Relaxed structures from a DFT study of the 180° domain wall on (10-10) in wurtzite Al0.926Zn0.037Hf0.037N

They can include metastable forms and reference structures, such as a clean host or a free molecule. Learned potentials proposed many of the starting structures, and made any amorphous part.

The alloy with the wall at one place (100 Al, 4 Hf, 108 N and 4 Zn atoms), relaxed in r2SCAN+rVV10:
216
Lattice="9.9956 0 -0.0073 0 9.3808 -0.0043 -0.0184 1.5539 24.4283" pbc="T T T"
N 2.797 2.132 0.891
Al 4.74 2.218 0.921
Al 9.584 2.228 0.936
N 7.673 2.259 0.932
Al 4.731 5.431 0.921
N 7.675 5.4 0.915
Al 9.585 5.417 0.935
N 2.786 5.512 0.885
N 2.74 8.514 0.946
N 7.728 8.512 0.913
Al 9.642 8.519 0.937
Al 4.668 8.515 0.956
Al 2.136 0.645 1.82
N 0.249 0.701 1.812
N 5.254 0.681 1.833
Al 7.146 0.673 1.819
N 0.159 3.823 1.808
Hf 2.2 3.822 1.796
N 5.178 3.829 1.819
Al 7.12 3.833 1.813
N 0.24 6.95 1.819
Al 2.135 7.001 1.816
N 5.256 6.964 1.833
Al 7.144 6.975 1.804
N 7.78 0.598 3.557
N 2.72 0.684 3.616
Al 4.637 0.693 3.636
Al 9.634 0.686 3.622
N 7.732 3.924 3.57
N 2.736 6.948 3.616
Al 4.645 6.959 3.627
N 7.739 6.973 3.596
Al 9.631 6.963 3.621
N 2.759 3.838 3.742
Al 4.681 3.823 3.673
Al 9.585 3.824 3.655
Zn 7.108 2.226 4.483
N 0.255 2.262 4.509
N 5.09 2.255 4.529
N 0.249 5.393 4.51
N 5.235 5.403 4.534
Al 7.143 5.433 4.467
N 0.253 8.505 4.526
Al 2.15 8.511 4.535
N 5.232 8.503 4.511
Al 7.145 8.524 4.513
Al 2.16 2.225 4.568
Al 2.138 5.423 4.557
Al 4.592 2.21 6.323
Al 9.699 2.212 6.317
N 2.711 5.396 6.338
Al 4.606 5.41 6.324
Al 9.691 5.424 6.306
N 7.788 5.495 6.252
N 2.748 8.505 6.327
Al 4.657 8.519 6.325
N 7.746 8.498 6.32
Al 9.642 8.508 6.318
N 7.836 2.142 6.38
N 2.685 2.241 6.369
N 5.273 0.689 7.128
Al 7.135 0.642 7.245
N 0.247 0.661 7.23
N 0.19 3.832 7.234
Al 2.127 3.825 7.231
N 5.143 3.818 7.225
Hf 7.198 3.809 7.237
N 5.24 6.938 7.227
N 0.252 6.96 7.235
Al 2.151 6.962 7.237
Al 7.141 6.988 7.233
Al 2.141 0.664 7.262
Zn 4.637 0.678 9.047
Al 9.659 0.672 9.03
N 2.708 3.832 9.018
N 2.746 6.929 9.015
Al 4.657 6.942 9.043
N 7.743 6.919 9.033
Al 9.643 6.937 9.029
N 2.604 0.673 9.061
N 7.749 0.671 9.057
Al 4.611 3.812 9.074
Al 9.694 3.824 9.083
N 7.795 3.823 9.187
N 0.224 2.237 9.941
Al 2.124 2.264 9.881
N 0.254 5.402 9.939
Al 2.151 5.391 9.937
N 5.23 5.373 9.942
Al 2.125 8.47 9.889
Al 7.148 8.49 9.944
Al 7.15 2.216 9.989
N 5.299 2.349 9.973
Al 7.129 5.402 10
N 5.297 8.399 9.983
N 0.217 8.483 9.959
N 2.801 2.39 11.641
Al 4.7 2.318 11.716
Al 9.624 2.261 11.741
N 2.757 5.382 11.732
Al 9.641 5.376 11.743
N 2.784 8.359 11.671
Al 4.692 8.432 11.715
N 7.728 2.223 11.8
Al 4.648 5.373 11.765
N 7.744 5.388 11.783
N 7.728 8.504 11.776
Al 9.621 8.483 11.752
N 0.252 3.811 12.508
N 5.252 3.832 12.645
Al 2.129 3.858 12.61
N 0.229 6.939 12.633
Al 2.143 6.883 12.623
N 0.238 10.061 12.638
Hf 2.321 10.079 12.624
N 5.093 10.06 12.639
Al 7.111 10.053 12.644
Al 7.166 3.817 12.667
N 5.232 6.921 12.657
Al 7.151 6.935 12.657
N 2.406 3.778 14.443
Zn 0.27 3.796 14.528
Al 5.282 3.806 14.532
Al 0.305 6.928 14.529
N 2.247 6.937 14.519
Al 5.321 6.931 14.536
N 7.23 6.941 14.537
N 7.202 10.049 14.517
Al 5.299 10.059 14.548
N 7.217 3.805 14.551
Al 0.281 10.067 14.566
N 2.237 10.069 14.646
Al 2.842 5.329 15.325
N 4.734 2.222 15.411
Al 7.809 2.24 15.405
Al 2.845 2.287 15.439
N 4.734 5.392 15.409
Al 7.826 5.37 15.395
N 9.678 5.463 15.431
Al 2.837 8.482 15.402
N 4.721 8.49 15.421
Al 7.821 8.495 15.383
N 9.714 8.494 15.382
N 9.669 2.148 15.459
N 2.176 5.258 17.122
Al 0.308 2.234 17.212
N 2.211 2.24 17.22
N 7.216 2.237 17.217
Al 5.324 2.251 17.216
Al 0.266 5.329 17.177
Al 5.365 5.331 17.197
N 7.253 5.366 17.218
Al 0.259 8.526 17.2
Al 5.372 8.52 17.209
N 7.265 8.496 17.209
N 2.177 8.581 17.171
N 4.683 3.81 17.996
Al 2.827 3.761 18.112
Al 7.824 3.792 18.118
N 9.73 3.793 18.1
Hf 2.76 6.905 18.131
N 4.808 6.935 18.112
Al 7.839 6.921 18.11
N 9.792 6.931 18.127
N 4.726 10.05 18.105
Al 2.823 10.103 18.111
Al 7.816 10.075 18.116
N 9.715 10.058 18.128
Al 0.293 3.801 19.919
N 2.215 3.815 19.919
Zn 5.337 3.799 19.914
N 7.363 3.801 19.915
N 7.261 6.931 19.918
N 2.218 10.044 19.902
Al 0.315 10.056 19.925
Al 5.315 10.068 19.919
N 7.223 10.058 19.911
Al 0.265 6.934 19.98
Al 5.359 6.924 19.957
N 2.17 6.934 20.072
Al 2.823 2.234 20.801
Al 7.83 2.244 20.797
N 9.741 2.227 20.819
Al 7.833 5.348 20.806
N 9.737 5.365 20.842
Al 2.836 8.534 20.849
N 4.731 8.494 20.806
Al 7.816 8.509 20.804
N 9.712 8.508 20.831
N 4.678 2.143 20.863
Al 2.826 5.336 20.873
N 4.68 5.465 20.866
Al 0.314 2.24 22.627
N 2.207 2.233 22.608
Al 5.323 2.221 22.597
N 7.218 2.233 22.6
Al 5.329 5.372 22.6
N 7.217 5.369 22.604
Al 0.316 8.5 22.637
N 2.217 8.515 22.626
Al 5.325 8.511 22.612
N 7.213 8.502 22.599
Al 0.31 5.361 22.653
N 2.213 5.354 22.682
Al 2.852 3.763 23.442
Al 2.85 6.959 23.435
N 4.763 3.8 23.473
Al 7.771 3.8 23.463
N 9.702 3.797 23.495
N 4.761 6.941 23.484
Al 7.779 6.935 23.457
N 9.714 6.936 23.493
Al 2.812 10.07 23.49
N 4.733 10.054 23.509
Al 7.802 10.06 23.465
N 9.73 10.059 23.488

The alloy with the wall at one place (100 Al, 4 Hf, 108 N and 4 Zn atoms), relaxed in r2SCAN+rVV10:
216
Lattice="9.9956 0 0.007 0 9.3808 -0.0034 0.0164 1.5562 24.4306" pbc="T T T"
N 7.752 5.377 0.941
N 2.763 8.486 0.935
Al 4.718 8.505 0.95
N 7.563 8.509 0.918
Al 9.652 2.245 0.972
N 2.738 2.267 0.951
Al 4.667 2.259 0.958
N 7.729 2.257 0.96
Al 4.7 5.379 0.99
Al 9.669 5.393 0.987
Zn 9.678 8.507 0.979
N 2.756 5.385 1.071
Al 2.143 0.661 1.771
N 5.238 0.716 1.818
Al 7.132 0.684 1.805
N 0.243 3.815 1.84
Al 2.124 3.807 1.828
N 5.267 3.816 1.828
Al 7.162 3.817 1.812
N 5.245 6.921 1.835
Al 7.15 6.954 1.814
N 0.296 0.791 1.896
N 0.299 6.854 1.896
Al 2.147 6.98 1.881
N 2.797 0.568 3.571
Al 4.708 0.639 3.617
N 7.717 0.699 3.626
Al 9.603 0.668 3.621
N 7.71 3.818 3.634
Al 9.603 3.841 3.641
N 2.79 3.908 3.598
Al 4.708 3.85 3.633
N 7.754 6.932 3.624
Al 9.645 6.937 3.64
Al 4.667 6.953 3.649
N 2.762 6.95 3.665
N 5.302 8.493 4.437
Al 7.131 2.247 4.533
N 5.175 2.251 4.547
Al 2.148 5.427 4.545
N 5.254 5.386 4.546
Al 7.153 5.396 4.537
N 0.228 8.511 4.524
Al 7.156 8.496 4.529
Hf 2.211 2.226 4.559
N 0.166 2.26 4.561
N 0.247 5.367 4.55
Al 2.136 8.464 4.555
N 7.714 2.26 6.338
N 2.742 5.375 6.338
N 7.752 5.377 6.331
Zn 4.64 8.505 6.344
N 7.758 8.507 6.338
Al 9.665 8.505 6.348
Al 4.709 2.247 6.411
Al 9.6 2.26 6.391
Al 4.663 5.392 6.356
Al 9.644 5.38 6.352
N 2.599 8.521 6.351
N 2.784 2.252 6.503
Al 7.135 0.676 7.235
N 0.247 3.819 7.248
Al 7.135 3.833 7.226
N 0.236 6.929 7.245
Al 2.143 6.946 7.226
Al 7.139 6.944 7.226
N 0.231 0.708 7.252
Al 2.136 0.655 7.301
N 5.283 0.766 7.325
N 5.244 3.83 7.253
Al 2.148 3.858 7.282
N 5.281 6.853 7.3
N 7.755 0.69 9.041
N 7.747 3.826 9.024
N 2.754 6.935 9.027
Al 4.662 6.94 9.043
N 7.756 6.941 9.036
Al 9.636 6.931 9.044
N 2.748 0.682 9.102
Al 4.667 0.69 9.071
Al 9.629 0.691 9.051
N 2.758 3.839 9.057
Al 4.66 3.824 9.06
Al 9.634 3.834 9.054
N 0.218 2.26 9.899
Al 2.134 2.285 9.867
N 5.243 2.265 9.944
Al 7.172 2.258 9.883
N 0.246 5.382 9.922
Al 2.173 5.393 9.919
N 5.226 5.378 9.939
Al 7.149 5.386 9.892
N 0.217 8.504 9.899
Al 2.131 8.468 9.87
N 5.252 8.501 9.936
Al 7.18 8.504 9.894
N 2.218 2.378 11.745
N 2.213 8.38 11.748
Al 0.277 2.295 11.776
Al 5.416 2.286 11.804
N 7.33 2.266 11.771
Al 0.34 5.384 11.807
N 2.265 5.381 11.804
Al 5.358 5.383 11.808
N 7.276 5.378 11.769
Al 0.272 8.465 11.779
Al 5.412 8.475 11.803
N 7.325 8.507 11.791
N 4.765 3.814 12.682
Al 7.858 3.842 12.658
N 9.748 3.832 12.692
Al 2.872 3.868 12.677
Al 2.873 6.892 12.68
N 4.756 6.947 12.673
Al 7.854 6.92 12.673
N 9.749 6.929 12.696
Hf 2.807 10.07 12.658
N 4.847 10.073 12.667
Al 7.879 10.081 12.668
N 9.824 10.074 12.684
N 7.221 6.845 14.41
N 7.272 10.174 14.426
Al 0.36 3.828 14.485
N 2.267 3.815 14.476
Al 5.372 3.826 14.486
N 7.267 3.839 14.451
Al 0.373 6.941 14.492
N 2.288 6.932 14.478
Al 5.365 6.933 14.49
Al 0.323 10.066 14.535
Al 5.418 10.074 14.518
N 2.243 10.084 14.602
Al 7.86 2.301 15.324
Zn 7.885 8.473 15.334
Al 2.868 2.289 15.416
N 4.756 2.259 15.369
N 9.767 2.27 15.399
Al 2.865 5.376 15.396
N 4.758 5.362 15.376
Al 7.85 5.392 15.368
N 9.766 5.378 15.384
Al 2.855 8.474 15.43
N 4.755 8.519 15.357
N 9.905 8.494 15.405
N 7.214 2.368 17.108
Al 0.4 2.276 17.181
N 2.296 2.261 17.199
Al 5.312 2.294 17.173
Al 0.357 5.374 17.178
N 2.25 5.364 17.185
Al 5.355 5.386 17.187
N 7.267 5.372 17.177
Al 5.305 8.449 17.18
N 7.18 8.38 17.233
Al 0.419 8.47 17.183
N 2.31 8.5 17.229
N 4.707 6.912 17.994
Al 2.865 3.827 18.095
N 4.761 3.825 18.099
N 9.758 3.808 18.089
Al 7.854 3.859 18.091
Al 2.864 6.914 18.11
Al 7.869 6.889 18.109
N 9.786 6.932 18.084
Al 2.891 10.075 18.093
N 4.831 10.079 18.096
Hf 7.789 10.057 18.092
N 9.846 10.065 18.091
Al 0.36 3.804 19.886
N 2.256 3.792 19.871
Al 5.355 3.812 19.912
N 7.271 3.794 19.895
Al 0.338 6.924 19.896
N 2.255 6.925 19.92
Zn 5.38 6.928 19.898
N 7.41 6.922 19.911
Al 0.399 10.072 19.922
N 2.288 10.087 19.874
Al 5.312 10.061 19.961
N 7.228 10.063 20.049
Al 2.876 8.522 20.748
Al 2.869 2.258 20.797
N 4.761 2.258 20.813
N 9.771 2.253 20.793
Al 2.881 5.333 20.752
N 9.767 5.348 20.8
Al 7.863 5.366 20.797
Al 7.868 8.456 20.841
N 9.772 8.506 20.779
Al 7.868 2.271 20.858
N 4.737 5.273 20.87
N 4.725 8.574 20.873
N 2.212 5.227 22.538
N 2.208 8.639 22.527
Al 0.359 2.24 22.614
N 2.263 2.246 22.602
Al 5.368 2.247 22.621
N 7.251 2.262 22.63
Al 0.317 5.307 22.585
Al 5.387 5.345 22.605
N 7.291 5.369 22.623
Al 5.387 8.515 22.61
N 7.282 8.47 22.637
Al 0.311 8.56 22.576
N 9.722 10.081 23.392
Al 2.875 3.757 23.485
N 4.789 3.805 23.51
Al 7.847 3.798 23.511
N 9.765 3.791 23.507
Hf 2.713 6.939 23.485
N 4.79 6.927 23.505
Al 7.887 6.926 23.496
N 9.897 6.929 23.5
Al 2.875 10.105 23.483
N 4.79 10.065 23.491
Al 7.85 10.068 23.512

The alloy with the wall at one place (100 Al, 4 Hf, 108 N and 4 Zn atoms), relaxed in r2SCAN+rVV10:
216
Lattice="9.9956 0 0 0 9.3808 0 0.0335 1.5473 24.4311" pbc="T T T"
N 2.737 2.267 0.95
N 7.752 5.377 0.942
N 2.761 8.487 0.934
Al 4.717 8.505 0.949
N 7.562 8.51 0.919
Al 9.651 2.245 0.966
Al 4.666 2.259 0.956
N 7.728 2.257 0.961
Al 4.699 5.378 0.988
Al 9.668 5.393 0.982
Zn 9.677 8.507 0.973
N 2.754 5.384 1.07
Al 2.141 0.661 1.769
N 5.237 0.717 1.815
Al 7.131 0.685 1.805
N 0.241 3.814 1.842
Al 2.122 3.806 1.826
N 5.266 3.816 1.826
Al 7.161 3.816 1.813
N 5.244 6.921 1.832
Al 7.148 6.954 1.814
N 0.295 0.791 1.898
N 0.297 6.854 1.898
Al 2.145 6.98 1.879
N 2.796 0.571 3.568
Al 4.709 0.64 3.615
N 7.717 0.699 3.627
Al 9.604 0.668 3.618
Al 4.707 3.85 3.631
N 7.709 3.818 3.636
Al 9.603 3.84 3.638
N 2.788 3.906 3.596
N 7.754 6.932 3.624
Al 9.645 6.937 3.637
Al 4.666 6.952 3.646
N 2.761 6.95 3.662
N 5.303 8.493 4.429
Al 7.128 2.246 4.532
N 5.175 2.252 4.543
Al 2.142 5.427 4.536
N 5.253 5.386 4.541
Al 7.15 5.397 4.533
N 0.227 8.512 4.528
Al 2.133 8.465 4.547
Al 7.155 8.496 4.523
Hf 2.208 2.226 4.556
N 0.165 2.258 4.565
N 0.245 5.367 4.553
N 7.723 2.259 6.339
N 2.748 5.375 6.329
N 7.757 5.378 6.331
N 2.612 8.521 6.34
Zn 4.64 8.504 6.341
N 7.762 8.507 6.337
Al 4.701 2.249 6.411
Al 9.599 2.257 6.399
Al 4.655 5.391 6.354
Al 9.639 5.38 6.355
Al 9.658 8.507 6.353
N 2.793 2.253 6.503
N 0.224 0.705 7.242
Al 7.148 0.677 7.214
N 0.24 3.818 7.226
N 5.235 3.832 7.221
Al 7.149 3.832 7.201
N 0.225 6.932 7.221
Al 2.157 6.947 7.194
Al 7.147 6.945 7.204
Al 2.157 0.654 7.274
N 5.274 0.763 7.283
Al 2.165 3.858 7.251
N 5.264 6.854 7.267
Al 0.318 0.691 9.123
Al 5.361 0.695 9.118
N 7.292 0.686 9.117
Al 0.334 3.828 9.111
N 2.26 3.844 9.11
Al 5.346 3.83 9.101
N 7.27 3.823 9.089
Al 0.334 6.937 9.095
N 2.264 6.928 9.079
Al 5.354 6.93 9.102
N 7.284 6.949 9.107
N 2.254 0.684 9.154
Al 2.868 2.286 9.918
Al 7.854 2.261 9.945
Al 2.871 8.468 9.918
N 4.757 2.265 9.992
N 9.745 2.265 9.971
Al 2.862 5.391 9.969
N 4.752 5.377 9.994
Al 7.855 5.385 9.954
N 9.753 5.382 9.984
N 4.762 8.504 9.989
Al 7.861 8.502 9.96
N 9.75 8.499 9.973
N 2.218 2.375 11.713
N 7.262 5.377 11.749
N 2.218 8.384 11.715
Al 0.306 2.298 11.764
Al 5.41 2.285 11.767
N 7.3 2.267 11.759
Al 0.354 5.385 11.783
N 2.258 5.382 11.774
Al 5.369 5.383 11.779
Al 0.306 8.462 11.767
Al 5.409 8.477 11.769
N 7.3 8.508 11.781
N 4.768 3.815 12.675
Al 7.85 3.84 12.667
N 9.753 3.832 12.685
Al 2.865 3.868 12.679
Al 2.867 6.893 12.683
N 4.76 6.946 12.667
Al 7.848 6.922 12.681
N 9.755 6.929 12.689
Hf 2.798 10.07 12.67
N 4.841 10.074 12.665
Al 7.872 10.081 12.676
N 9.837 10.074 12.679
N 7.218 6.844 14.414
N 7.27 10.175 14.43
Al 0.354 3.829 14.483
N 2.263 3.815 14.474
Al 5.368 3.826 14.478
N 7.264 3.84 14.455
Al 0.367 6.94 14.491
N 2.285 6.933 14.477
Al 5.361 6.933 14.483
Al 0.316 10.065 14.538
Al 5.413 10.075 14.511
N 2.238 10.084 14.61
Al 7.857 2.302 15.329
Zn 7.883 8.472 15.337
Al 2.867 2.29 15.419
N 4.754 2.259 15.368
N 9.764 2.271 15.395
Al 2.864 5.376 15.396
N 4.755 5.362 15.374
Al 7.848 5.392 15.372
N 9.763 5.378 15.38
Al 2.854 8.473 15.433
N 4.753 8.519 15.356
N 9.902 8.493 15.401
N 7.212 2.368 17.11
Al 0.397 2.276 17.182
N 2.293 2.262 17.2
Al 5.309 2.294 17.172
Al 0.355 5.374 17.179
N 2.248 5.364 17.184
Al 5.353 5.385 17.185
N 7.264 5.372 17.179
Al 5.303 8.449 17.178
N 7.178 8.38 17.235
Al 0.417 8.469 17.184
N 2.307 8.499 17.23
N 4.705 6.912 17.993
Al 2.863 3.827 18.096
N 4.759 3.825 18.099
N 9.756 3.808 18.084
Al 7.852 3.859 18.093
Al 2.862 6.914 18.111
Al 7.867 6.889 18.111
N 9.783 6.932 18.079
Al 2.889 10.075 18.093
N 4.829 10.078 18.095
Hf 7.787 10.057 18.093
N 9.844 10.065 18.086
Al 0.358 3.804 19.887
N 2.254 3.792 19.871
Al 5.353 3.812 19.912
N 7.269 3.794 19.897
Al 0.336 6.924 19.898
N 2.253 6.925 19.92
Zn 5.378 6.928 19.897
N 7.408 6.922 19.912
Al 0.397 10.072 19.924
N 2.286 10.087 19.875
Al 5.31 10.061 19.961
N 7.226 10.063 20.051
Al 2.874 8.522 20.748
Al 2.867 2.258 20.797
N 4.759 2.258 20.813
N 9.769 2.253 20.788
Al 2.88 5.333 20.752
N 9.765 5.348 20.795
Al 7.861 5.366 20.798
Al 7.866 8.456 20.842
N 9.77 8.506 20.773
Al 7.866 2.271 20.859
N 4.735 5.274 20.87
N 4.723 8.574 20.873
N 2.21 5.227 22.538
N 2.206 8.639 22.527
Al 0.357 2.24 22.615
N 2.262 2.246 22.602
Al 5.366 2.247 22.62
N 7.249 2.262 22.631
Al 0.315 5.307 22.586
Al 5.386 5.345 22.604
N 7.29 5.369 22.624
Al 5.386 8.515 22.609
N 7.28 8.47 22.638
Al 0.309 8.56 22.577
N 9.721 10.081 23.386
Al 2.874 3.757 23.484
N 4.787 3.805 23.509
Al 7.845 3.798 23.512
N 9.763 3.791 23.501
Hf 2.711 6.938 23.484
N 4.788 6.927 23.504
Al 7.886 6.926 23.497
N 9.896 6.929 23.494
Al 2.874 10.105 23.483
N 4.788 10.065 23.49
Al 7.848 10.068 23.513

The alloy with the wall at one place (100 Al, 4 Hf, 108 N and 4 Zn atoms), relaxed in r2SCAN+rVV10:
216
Lattice="9.9956 0 0 0 9.3808 0 0.0335 1.5473 24.4311" pbc="T T T"
N 7.765 5.377 0.945
N 2.775 8.486 0.938
N 7.576 8.509 0.923
Al 9.664 2.245 0.969
N 2.75 2.266 0.955
Al 4.679 2.259 0.96
N 7.742 2.257 0.965
Al 4.713 5.379 0.991
Al 9.681 5.393 0.984
Al 4.731 8.505 0.952
Zn 9.69 8.507 0.976
N 2.768 5.385 1.073
Al 2.156 0.66 1.774
N 5.251 0.716 1.819
Al 7.146 0.684 1.809
N 0.256 3.814 1.845
Al 2.137 3.807 1.83
N 5.281 3.816 1.828
Al 7.176 3.816 1.816
N 5.259 6.921 1.835
Al 7.163 6.954 1.818
N 0.309 0.791 1.901
N 0.312 6.854 1.9
Al 2.159 6.98 1.883
N 2.813 0.568 3.573
Al 4.724 0.639 3.617
N 7.732 0.698 3.63
Al 9.617 0.668 3.619
N 7.726 3.818 3.638
Al 9.618 3.841 3.639
N 2.806 3.908 3.599
Al 4.723 3.85 3.632
N 7.769 6.933 3.628
Al 9.659 6.937 3.638
Al 4.681 6.953 3.648
N 2.777 6.95 3.666
N 5.318 8.493 4.436
Al 7.148 2.247 4.538
N 5.192 2.252 4.544
Al 2.163 5.428 4.545
N 5.271 5.386 4.543
Al 7.17 5.396 4.541
N 0.243 8.511 4.529
Al 7.172 8.496 4.534
Hf 2.227 2.226 4.559
N 0.181 2.259 4.567
N 0.263 5.367 4.556
Al 2.151 8.464 4.557
N 7.733 2.26 6.343
N 2.758 5.375 6.334
Al 4.679 5.392 6.347
N 7.771 5.377 6.336
Zn 4.656 8.505 6.34
N 7.776 8.508 6.343
Al 9.681 8.507 6.347
Al 4.727 2.248 6.404
Al 9.616 2.259 6.39
Al 9.661 5.38 6.352
N 2.615 8.523 6.352
N 2.803 2.252 6.501
Al 7.161 0.677 7.245
N 5.265 3.832 7.244
Al 7.16 3.833 7.236
Al 2.16 6.946 7.227
Al 7.163 6.945 7.235
N 0.247 0.708 7.266
Al 2.154 0.656 7.305
N 5.306 0.767 7.314
N 0.264 3.816 7.257
Al 2.166 3.859 7.282
N 5.303 6.85 7.29
N 0.252 6.932 7.254
Al 4.684 0.692 9.047
N 2.77 3.846 9.049
Al 4.681 3.833 9.038
N 7.762 3.823 9.037
N 2.764 6.929 9.021
Al 4.682 6.932 9.023
N 7.77 6.945 9.049
Al 9.662 6.938 9.046
N 2.759 0.684 9.1
N 7.774 0.691 9.054
Al 9.662 0.691 9.061
Al 9.662 3.829 9.055
Al 2.162 2.292 9.897
N 5.271 2.269 9.939
Al 7.169 2.258 9.914
Al 2.173 5.393 9.942
Al 7.159 5.387 9.925
Al 2.158 8.463 9.898
N 5.276 8.502 9.928
Al 7.174 8.506 9.923
N 0.263 2.261 9.957
N 0.271 5.383 9.952
N 5.258 5.378 9.96
N 0.26 8.505 9.96
Al 4.714 2.322 11.716
N 7.746 2.255 11.729
N 2.811 2.405 11.673
N 2.771 5.38 11.744
N 7.773 5.38 11.716
Al 9.655 5.387 11.749
N 2.808 8.358 11.671
Al 4.711 8.444 11.707
N 7.741 8.52 11.749
Al 9.642 2.268 11.752
Al 4.67 5.382 11.754
Al 9.64 8.494 11.761
N 0.242 3.819 12.626
N 5.272 3.834 12.626
Al 7.19 3.837 12.608
Al 2.162 3.873 12.623
N 0.253 6.944 12.629
Al 2.174 6.888 12.631
N 5.252 6.933 12.614
Al 7.176 6.924 12.612
N 0.266 10.075 12.643
Hf 2.358 10.071 12.641
N 5.094 10.072 12.615
Al 7.13 10.085 12.602
N 7.255 6.847 14.448
N 7.221 10.175 14.44
Al 0.337 3.824 14.519
N 2.263 3.814 14.506
Al 5.374 3.828 14.511
N 7.296 3.84 14.482
Al 0.349 6.943 14.528
N 2.288 6.933 14.507
Al 5.372 6.932 14.515
Al 5.345 10.077 14.533
Al 0.325 10.064 14.571
N 2.283 10.08 14.656
Al 7.852 2.288 15.315
Zn 7.874 8.494 15.321
Al 2.875 2.3 15.427
N 4.748 2.273 15.381
N 9.756 2.259 15.399
Al 2.873 5.375 15.388
N 4.759 5.364 15.377
Al 7.864 5.389 15.374
N 9.765 5.377 15.39
Al 2.868 8.462 15.442
N 4.751 8.507 15.37
N 9.89 8.501 15.411
N 7.219 2.364 17.11
Al 0.403 2.274 17.193
N 2.295 2.264 17.21
Al 5.318 2.294 17.182
Al 0.367 5.373 17.19
N 2.258 5.363 17.187
Al 5.361 5.385 17.194
N 7.27 5.371 17.184
Al 5.312 8.447 17.19
N 7.185 8.382 17.239
Al 0.422 8.469 17.196
N 2.31 8.495 17.239
N 4.712 6.91 18
Al 2.869 3.828 18.101
N 4.766 3.825 18.105
N 9.762 3.807 18.087
Al 7.857 3.856 18.093
Al 2.868 6.911 18.116
Al 7.872 6.888 18.113
N 9.79 6.93 18.083
Al 2.892 10.074 18.096
N 4.833 10.078 18.099
Hf 7.793 10.056 18.098
N 9.851 10.064 18.092
Al 0.366 3.803 19.892
N 2.262 3.792 19.877
Al 5.362 3.811 19.917
N 7.278 3.792 19.9
Al 0.344 6.923 19.903
N 2.261 6.923 19.926
Zn 5.387 6.927 19.903
N 7.417 6.921 19.916
Al 0.406 10.071 19.93
N 2.294 10.086 19.88
Al 5.317 10.061 19.965
N 7.233 10.063 20.056
Al 2.876 2.257 20.801
N 4.768 2.257 20.817
N 9.777 2.252 20.792
Al 2.889 5.332 20.757
N 9.774 5.347 20.799
Al 7.87 5.365 20.801
Al 2.883 8.521 20.753
Al 7.875 8.455 20.846
N 9.779 8.505 20.777
Al 7.875 2.271 20.863
N 4.745 5.273 20.875
N 4.732 8.573 20.877
N 2.22 5.226 22.543
N 2.217 8.638 22.532
Al 0.368 2.239 22.619
N 2.272 2.245 22.607
Al 5.377 2.247 22.624
N 7.26 2.261 22.636
Al 0.326 5.306 22.59
Al 5.397 5.344 22.609
N 7.301 5.369 22.628
Al 5.397 8.514 22.613
N 7.291 8.47 22.642
Al 0.32 8.559 22.581
N 9.732 10.08 23.389
Al 2.885 3.757 23.489
N 4.799 3.804 23.512
Al 7.857 3.797 23.516
N 9.775 3.791 23.505
Hf 2.723 6.938 23.488
N 4.8 6.926 23.507
Al 7.897 6.926 23.5
N 9.907 6.929 23.497
Al 2.885 10.104 23.487
N 4.8 10.064 23.494
Al 7.86 10.067 23.516
